Relaxed crystal structures

Ti3V2Os3 (R-3m), relaxed in OFR2:
{"group": "R-3m", "cell": {"a": 8.646, "c": 5.265}, "sites": [["V", "3a", 0, 0, 0], ["V", "3b", 0, 0, 0.5], ["Ti", "9e", 0.5, 0, 0], ["Os", "9d", 0.5, 0, 0.5]]}
